Relaxed structures: amorphous Hf72Ti20Zr8 oxide

A learned potential made each cell by melting and quenching, and DFT then relaxed it at 0 K.

A cell of the glass, with its volume free (Hf24O68Ti7Zr3), relaxed in r2SCAN+rVV10:
102
Lattice="10.5554 0 0 0 10.5554 0 0 0 10.5554" pbc="T T T"
O 5.479 7.736 0.037
Zr 4.143 6.055 0.086
Hf 9.435 2.239 0.178
O 4.083 3.947 0.349
Hf 7.381 7.188 0.293
Ti 9.436 9.506 0.255
O 0.047 3.932 0.475
O 6.25 5.288 0.465
Ti 0.114 5.741 0.454
O 0.04 7.718 0.612
Hf 2.016 3.354 0.696
O 0.688 1.633 0.848
O 2.124 5.479 0.789
Hf 1.988 0.058 0.885
O 8.831 5.819 0.948
O 3.24 1.742 1.081
Hf 6.475 0.455 1.223
O 7.846 9.135 1.369
O 2.282 8.668 1.476
Hf 5.788 3.666 1.701
O 8.066 1.87 1.805
O 4.879 9.824 1.752
O 0.065 9.83 2.12
O 5.395 1.83 2.365
O 0.342 6.008 2.444
O 4.176 6.659 2.409
O 7.075 6.99 2.456
Ti 0.652 7.969 2.457
O 2.402 0.271 3.002
O 1.845 3.481 3.005
O 4.302 4.163 3.034
Hf 8.793 5.899 2.997
Hf 3.779 8.694 2.982
O 6.95 4.521 3.118
O 6.939 0.014 3.215
Zr 3.571 2.059 3.294
Hf 2.488 5.518 3.382
O 10.031 1.904 3.494
O 9.443 7.788 3.52
Hf 7.566 8.712 3.5
O 2.002 7.546 3.603
Ti 8.207 1.292 3.711
Hf 0.558 0.306 3.93
O 9.336 4.29 3.973
Hf 5.582 5.959 4.058
O 5.6 8.173 4.069
O 9.077 10.269 4.433
O 7.017 2.102 4.787
Hf 0.367 3.376 4.82
O 4.311 1.317 4.878
O 3.732 5.839 4.926
O 7.597 6.062 4.897
O 1.132 5.287 5.015
O 3.553 9.229 5.018
Hf 7.704 3.986 5.223
O 0.703 9.289 5.197
O 1.391 1.676 5.253
O 5.679 4.132 5.552
O 7.599 8.533 5.641
O 9.228 2.708 5.88
Ti 9.515 8.901 5.926
Hf 5.364 8.868 6.068
O 5.606 6.721 6.287
Hf 5.328 2.052 6.369
O 3.306 3.309 6.397
Ti 2.247 9.233 6.449
O 6.118 0.118 6.63
O 9.53 7.071 6.592
Hf 4.259 5.072 6.909
Hf 0.736 5.843 6.993
Hf 7.538 6.794 7.043
O 0.485 3.803 7.061
O 7.806 4.63 7.191
O 1.753 0.086 7.316
O 9.204 9.892 7.319
Zr 2.029 2.101 7.385
O 1.194 7.993 7.394
O 3.855 8.809 7.45
O 2.561 5.809 7.499
O 3.99 1.265 7.769
O 7.567 1.847 7.75
Ti 9.149 2.876 7.78
O 6.416 8.59 7.999
O 5.277 3.332 8.117
Hf 7.474 10.435 8.247
O 10.263 1.907 8.749
O 4.904 5.657 8.804
O 7.5 6.269 9.009
Hf 6.678 4.36 9.17
O 0.353 6.162 9.164
O 2.417 2.763 9.312
Hf 4.614 9.028 9.302
Hf 1.212 8.032 9.39
O 8.537 3.603 9.521
Hf 4.324 1.932 9.636
O 8.632 8.474 9.625
O 5.895 0.084 9.728
O 3.087 7.628 9.733
O 3.318 10.471 9.906
O 0.59 9.862 9.991
O 8.482 0.465 10.18
O 6.178 2.523 10.519

A cell of the glass, with its volume free (Hf24O66Ti7Zr2), relaxed in r2SCAN+rVV10:
99
Lattice="10.5789 0 0 0 10.5789 0 0 0 10.5789" pbc="T T T"
O 4.295 1.438 0.243
O 6.631 6.59 0.31
Hf 5.998 2.653 0.449
O 3.888 9.563 0.497
Hf 10.036 10.437 0.458
Hf 2.509 3.1 0.687
O 0.098 3.356 0.732
Hf 4.704 5.913 0.743
O 4.339 3.951 0.818
Hf 7.293 8.498 0.828
O 7.308 4.169 0.864
Hf 0.401 5.623 0.866
Zr 2.109 8.62 1.024
O 9.016 1.415 1.577
O 3.261 6.936 1.609
O 8.659 9.654 1.833
O 0.554 9.615 1.925
O 1.858 4.614 2.026
O 6.14 9.651 2.049
Hf 4.341 0.347 2.089
O 6.075 1.59 2.204
O 2.547 1.775 2.171
O 9.558 5.078 2.248
O 0.768 7.055 2.317
O 8.316 7.346 2.27
Hf 7.55 5.49 2.546
Hf 9.634 3.086 2.613
O 5.5 5.658 2.588
O 3.048 9.469 2.85
Hf 7.705 0.48 2.978
Hf 9.862 8.4 3.241
O 7.773 3.608 3.331
Hf 2.282 6.053 3.413
O 0.492 3.237 3.976
O 3.423 4.356 4.009
O 9.037 1.689 4.145
Hf 2.433 2.533 4.108
O 3.916 0.997 4.174
O 9.011 9.89 4.329
O 1.064 8.546 4.38
O 7.042 6.138 4.524
Hf 5.081 5.479 4.598
O 3.654 7.036 4.637
Ti 2.575 9.803 4.598
O 1.344 0.63 4.679
O 6.653 0.945 4.815
O 1.086 5.704 4.999
O 9.468 7.459 5.098
Hf 7.688 2.85 5.265
O 5.855 3.777 5.291
O 4.348 9.596 5.545
O 8.831 4.518 5.558
Zr 10.036 0.489 5.699
Ti 5.143 0.684 5.84
O 1.887 3.048 5.971
Hf 0.163 4.208 6.084
Hf 0.75 7.42 6.125
Hf 8.155 6.366 6.245
O 2.255 8.91 6.39
O 9.364 2.167 6.567
O 4.708 5.743 6.621
O 6.263 7.947 6.628
O 4.245 2.087 6.659
Hf 4.082 7.772 6.69
O 6.831 2.459 7.115
O 10.157 5.995 7.173
O 1.011 0.559 7.299
Hf 5.352 3.912 7.345
O 2.312 6.577 7.294
O 8.522 10.291 7.252
O 5.886 10.523 7.533
O 7.099 5.201 7.589
Hf 2.34 2.203 7.727
Ti 7.141 9.021 7.77
O 0.294 8.523 7.859
O 0.638 3.604 7.997
O 8.316 7.532 8.083
Ti 1.929 9.741 8.21
Hf 8.02 1.448 8.299
O 3.466 3.869 8.271
O 3.247 0.545 8.434
O 3.703 8.787 8.447
Ti 2.75 5.504 8.703
O 8.657 3.336 9.1
Ti 9.967 7.51 9.093
O 5.93 3.825 9.317
O 9.771 1.138 9.448
O 4.156 6.29 9.416
Hf 4.822 10.401 9.434
Ti 10.458 2.877 9.529
Hf 7.602 5.053 9.527
O 6.443 9.023 9.561
O 1.678 2.133 9.726
O 6.692 1.144 9.815
O 9.44 5.847 10.019
O 1.272 9.854 10.025
O 1.809 4.838 10.117
O 9.108 8.811 10.188
O 0.942 7.299 10.282

A cell of the glass, with its volume free (Hf24O66Ti6Zr3), relaxed in r2SCAN+rVV10:
99
Lattice="10.5571 0 0 0 10.5571 0 0 0 10.5571" pbc="T T T"
O 4.136 5.622 0.093
O 5.657 0.836 0.187
Hf 9.919 8.553 0.242
O 0.201 10.4 0.209
O 2.495 3.891 0.786
O 1.251 7.868 0.819
O 8.313 1.743 1.134
O 0.335 2.277 1.066
Hf 2.352 6.106 1.127
O 5.51 8.938 1.243
O 8.444 9.724 1.33
O 3.035 10.4 1.348
Hf 4.723 4.08 1.362
Hf 2.364 1.919 1.648
Hf 6.697 0.01 1.66
O 6.705 3.917 1.692
O 9.062 7.301 1.658
O 9.129 4.275 1.827
Hf 7.727 5.816 1.764
O 5.775 6.371 1.85
Hf 9.94 0.631 2.127
O 3.334 7.515 2.244
O 0.873 5.565 2.396
O 4.068 2.528 2.47
Hf 2.085 9.076 2.513
O 0.012 9.159 2.537
O 3.576 5.121 2.716
Ti 7.9 2.851 2.781
O 1.36 0.639 3.115
Hf 5.16 7.828 3.14
O 6.729 1.437 3.197
Ti 0.018 4.203 3.151
O 9.622 2.392 3.36
Hf 8.821 8.512 3.373
O 1.585 3.192 3.505
O 6.749 9.218 3.468
O 7.632 6.729 3.721
O 3.983 9.448 3.721
O 8.857 10.498 3.836
O 7.636 4.099 4.267
Ti 3.181 4.241 4.255
O 1.83 8.24 4.533
O 10.166 5.181 4.68
Zr 6.909 0.167 4.983
Hf 1.499 1.582 4.965
O 4.808 7.226 5.028
O 4.824 4.522 5.094
Ti 0.967 6.77 5.145
O 9.661 7.651 5.132
O 2.312 5.542 5.162
O 5.274 1.407 5.375
Hf 8.342 5.827 5.418
O 3.014 2.742 5.471
Hf 6.271 3.18 5.595
Zr 3.739 9.009 5.654
O 7.808 1.851 5.861
O 2.735 0.236 5.982
O 0.035 1.894 6.149
O 5.681 9.512 6.232
O 8.346 9.799 6.358
O 6.855 4.948 6.627
Hf 4.662 5.92 6.738
Ti 3.886 1.614 6.893
O 0.948 7.179 6.921
O 7.819 7.327 7.066
Hf 9.127 1.003 7.172
O 3.523 7.646 7.229
Hf 9.708 8.314 7.304
O 5.318 2.896 7.398
O 9.404 5.417 7.361
O 0.042 10.119 7.6
O 3.377 4.871 7.714
O 2.418 2.184 7.9
Hf 6.905 9.187 7.899
O 7.293 0.621 8.266
O 4.548 0.674 8.368
O 5.715 6.349 8.457
Hf 7.606 5.479 8.561
Hf 2.172 7.746 8.736
Ti 0.131 5.4 8.76
O 2.302 9.764 8.904
O 9.711 1.67 8.997
Zr 1.093 0.835 9.088
Hf 6.073 2.036 9.101
O 0.063 7.523 9.069
O 8.59 8.819 9.051
O 7.58 3.493 9.213
O 0.643 3.679 9.183
Hf 2.84 3.761 9.283
O 5.605 8.968 9.306
O 1.839 5.833 9.577
O 9.374 5.191 9.942
O 4.724 3.251 10.024
Hf 4.03 10.124 10.127
O 2.651 1.547 10.224
O 3.525 8.024 10.155
Hf 9.46 3.11 10.416
O 7.282 6.362 10.398
Hf 5.384 7.2 10.43

A cell of the glass, with its volume free (Hf24O68Ti7Zr3), relaxed in r2SCAN+rVV10:
102
Lattice="10.6637 0 0 0 10.6637 0 0 0 10.6637" pbc="T T T"
Hf 5.759 1.907 0.142
Hf 7.664 9.682 0.198
O 5.78 10.431 0.246
O 1.286 7.46 0.276
O 7.127 7.703 0.267
O 7.796 1.956 0.413
O 10.551 5.203 0.649
O 4.065 8.051 0.698
Hf 3.774 10.114 0.795
O 1.746 0.121 0.932
O 7.905 5.204 0.948
O 3.976 1.447 1.04
Hf 8.887 3.485 1.248
Hf 4.298 4.615 1.168
Hf 1.99 2.045 1.35
O 0.093 2.743 1.664
O 9.292 7.038 1.707
O 5.795 3.254 1.778
O 0.092 9.036 1.935
O 5.395 6.048 1.971
O 8.258 9.862 2.058
O 2.916 5.945 2.2
Hf 0.636 6.751 2.181
Zr 7.235 6.784 2.334
O 3.185 3.437 2.447
O 5.952 8.448 2.626
Hf 4.057 7.666 2.696
O 3.526 9.795 2.839
O 6.02 0.74 2.957
O 8.914 3.395 3.245
O 0.769 5.067 3.342
Ti 9.645 9.317 3.339
O 1.546 1.53 3.396
O 2.006 7.75 3.409
Hf 5.177 2.411 3.54
Hf 0.182 3.139 3.724
O 8.118 8.187 3.823
Hf 6.77 9.851 3.853
Hf 2.78 5.162 4.136
O 10.319 7.444 4.122
O 7.212 5.824 4.193
O 8.648 0.051 4.367
O 4.547 4.184 4.434
Hf 2.531 0.172 4.452
O 4.215 6.729 4.466
O 0.568 9.837 4.478
O 6.733 2.814 4.869
O 4.126 1.304 5.034
Ti 1.17 8.18 5.016
O 1.794 3.624 5.134
O 5.818 8.731 5.313
Zr 8.593 6.854 5.364
O 10.292 2.254 5.479
Hf 8.374 1.615 5.649
Hf 6.084 4.622 5.669
O 1.985 6.413 5.709
O 2.779 9.106 5.686
O 6.636 0.447 6.13
O 10.061 5.547 6.229
Hf 4.263 7.639 6.275
O 1.909 0.783 6.459
O 8.305 8.494 6.525
Ti 1.421 2.633 6.607
O 7.601 5.551 6.661
O 4.573 5.645 6.754
O 0.24 8.014 6.852
Ti 6.493 9.425 7.022
Zr 4.87 1.483 7.207
Ti 0.841 6.286 7.168
O 8.277 2.903 7.297
O 5.55 3.422 7.288
O 4.723 9.882 7.314
O 8.99 0.47 7.38
O 3.048 3.019 7.433
O 5.898 7.626 7.546
O 0.397 3.672 7.764
Hf 9.025 4.671 7.833
O 3.013 7.911 7.93
Hf 2.621 10.021 7.885
Hf 9.462 9.291 8.064
O 2.194 5.554 8.305
Hf 4.089 4.487 8.356
O 0.666 9.907 8.588
O 3.678 0.873 8.691
O 10.368 5.971 8.846
O 7.353 9.155 8.779
O 6.479 1.462 8.856
Hf 8.468 1.723 9.009
O 7.876 5.949 9.124
Ti 6.513 7.147 9.214
O 4.916 6.253 9.514
O 9.36 3.497 9.678
Hf 0.975 4.384 9.703
Hf 3.026 7.187 9.838
O 2.667 9.331 9.883
O 9.259 0.022 9.953
O 4.893 3.574 10.033
O 9.539 8.25 9.961
O 1.681 2.657 10.171
O 2.81 5.114 10.469
Ti 9.187 6.396 10.587
Hf 0.624 9.403 10.628

A cell of the glass, with its volume free (Hf24O66Ti7Zr2), relaxed in r2SCAN+rVV10:
99
Lattice="10.4755 0 0 0 10.4755 0 0 0 10.4755" pbc="T T T"
O 10.027 9.51 0.035
O 2.714 2.815 0.186
Hf 9.978 3.591 0.188
Zr 4.207 4.186 0.26
O 1.732 7.479 0.292
Hf 2.714 9.27 0.41
O 4.77 8.494 0.742
O 1.063 5.08 0.808
O 7.359 7.143 1.029
O 1.558 0.29 1.081
O 6.126 4.849 1.202
O 8.018 10.177 1.225
Ti 6.183 0.568 1.33
O 8.72 4.624 1.332
Hf 9.051 8.241 1.275
Hf 9.992 0.701 1.5
O 6.78 2.162 1.492
O 3.658 5.845 1.523
O 4.097 0.409 1.736
O 0.512 2.541 1.839
Hf 5.452 6.818 1.801
Hf 2.567 1.884 1.925
O 4.143 3.244 2.182
O 10.272 6.952 2.176
Hf 1.829 6.571 2.293
O 2.709 8.424 2.454
Hf 7.38 3.701 2.637
O 10.214 9.555 2.644
O 8.861 2.293 2.991
O 6.179 10.402 3.12
O 8.192 8.178 3.293
O 5.44 8.146 3.359
Hf 4.114 9.713 3.474
O 2.243 0.245 3.734
O 2.148 2.873 3.738
O 5.233 5.853 3.69
Hf 4.044 4.222 3.882
O 0.173 5.051 3.91
Hf 0.016 3.065 3.98
O 2.571 5.659 4.034
Hf 9.323 6.633 3.956
O 7.856 5.273 4.074
O 6.031 3.329 4.172
Ti 7.357 9.493 4.385
Hf 0.585 9.632 4.422
O 0.716 7.563 4.61
O 0.355 1.271 4.922
O 4.281 0.675 4.951
Ti 5.203 7.242 5.043
O 9.133 9.845 5.143
Ti 2.62 1.584 5.176
O 3.751 8.4 5.241
O 7.097 0.733 5.351
O 3.837 3.083 5.536
O 8.973 3.216 5.499
O 6.66 8.326 5.582
Hf 5.632 2.042 5.744
Hf 1.246 5.739 5.682
O 9.417 6.26 6.026
Hf 8.946 1.267 6.12
O 1.097 3.796 6.103
Hf 7.709 4.88 6.13
O 5.782 5.806 6.242
O 1.459 9.554 6.288
O 3.081 6.164 6.58
O 2.415 1.268 6.946
O 6.792 3.306 6.925
Hf 2.616 8.14 7.099
O 10.391 1.637 7.472
O 5.161 1.519 7.65
O 0.915 6.865 7.659
Ti 1.309 2.995 7.806
Ti 0.962 0.052 7.902
O 7.949 1.161 7.918
O 4.491 7.964 7.871
O 9.761 9.529 7.879
Hf 4.644 5.836 8.009
O 7.843 5.911 7.953
Zr 9.283 7.408 7.958
O 3.033 3.433 8.142
Hf 6.637 2.48 8.835
O 1.96 9.145 8.763
Hf 3.585 1.598 8.947
O 7.632 8.537 8.925
O 0.46 4.237 8.95
O 5.647 4.399 9.043
O 1.556 1.317 9.136
O 3.084 5.627 9.376
Hf 5.601 8.788 9.384
Hf 8.51 10.36 9.394
O 8.162 3.724 9.535
O 4.007 10.148 9.522
O 5.693 6.707 9.638
Ti 1.291 5.998 9.727
O 9.534 6.675 9.831
O 6.502 0.234 9.863
Hf 7.452 5.579 10.037
O 5.067 2.315 10.154
O 9.384 1.638 10.318

A cell of the glass, with its volume free (Hf24O66Ti6Zr3), relaxed in r2SCAN+rVV10:
99
Lattice="10.5853 0 0 0 10.5853 0 0 0 10.5853" pbc="T T T"
Hf 2.249 1.254 0.242
Hf 7.102 3.084 0.189
O 8.13 8.466 0.236
Hf 1.609 5.718 0.359
Hf 10.289 3.119 0.606
O 5.924 6.631 0.558
O 2.967 7.466 0.563
O 3.352 10.044 0.723
Hf 8.026 10.538 0.769
O 8.629 1.856 1.024
O 1.78 3.579 0.975
O 10.132 5.337 1.014
O 4.138 4.948 1.324
Hf 8.182 6.675 1.268
O 0.868 9.063 1.455
O 3.704 1.868 1.58
O 0.767 1.383 1.716
O 7.515 4.801 1.79
O 6.178 2.721 1.941
Ti 2.784 8.785 2.009
O 6.425 10.219 1.971
O 1.699 5.59 2.494
Hf 3.056 3.509 2.584
Hf 5.377 6.122 2.56
O 8.955 9.915 2.566
O 9.68 3.383 2.694
O 6.889 7.507 2.68
O 9.551 7.161 2.783
Hf 5.22 1.058 2.864
Hf 10.275 5.311 3.079
O 3.567 10.127 3.144
O 4.115 7.539 3.221
Hf 7.558 3.465 3.486
O 1.757 8.026 3.469
Zr 10.565 8.94 3.514
Hf 0.197 1.731 3.606
Hf 7.334 9.243 3.668
O 7.164 1.5 3.802
O 1.619 2.99 3.931
O 3.846 4.978 3.902
O 4.426 2.519 4.045
O 6.264 5.14 4.101
Hf 2.383 6.258 4.407
O 0.707 10.575 4.378
O 8.79 4.947 4.55
O 5.773 10.164 4.511
O 0.686 5.359 4.843
Hf 4.143 9.081 4.788
O 9.342 2.379 5.041
O 7.823 7.673 5.105
O 8.365 10.152 5.277
Hf 4.742 3.944 5.505
O 0.015 8.289 5.54
O 6.752 3.315 5.558
O 2.785 7.737 5.703
Hf 7.532 1.403 5.877
Zr 7.38 5.804 5.912
Hf 10.155 4.068 6.048
O 5.231 7.875 6.128
O 3.304 10.262 6.105
O 3.104 5.328 6.369
Hf 8.83 8.708 6.605
O 3.498 2.868 6.731
Hf 1.555 9.133 6.72
O 5.575 5.414 6.762
O 5.844 1.092 7.041
Ti 4.128 6.846 7.065
O 8.624 4.607 7.175
O 1.529 0.526 7.295
O 0.525 2.802 7.29
Ti 3.303 1.161 7.433
O 0.539 5.366 7.372
O 8.639 1.274 7.529
O 8.207 7.026 7.599
O 10.382 9.345 7.838
Hf 2.052 4.043 7.996
O 2.767 8.1 8.044
O 7.342 9.399 7.981
Hf 10.39 0.907 8.301
Ti 6.129 0.151 8.585
O 4.195 0.05 8.652
O 4.99 7.012 8.835
Hf 9.603 5.397 8.858
O 2.8 2.21 9.029
Hf 6.959 7.741 9.233
O 3.018 5.278 9.395
O 0.665 4.411 9.603
O 5.727 4.093 9.688
Zr 3.731 8.835 9.686
O 1.655 9.969 9.661
O 8.813 3.701 9.838
O 0.465 1.838 9.878
O 8.054 6.152 9.9
O 0.316 7.112 9.87
O 5.736 9.26 9.887
O 6.78 1.175 9.983
O 9.605 10.332 10.025
Ti 4.757 5.459 10.181
Ti 0.264 8.983 10.24
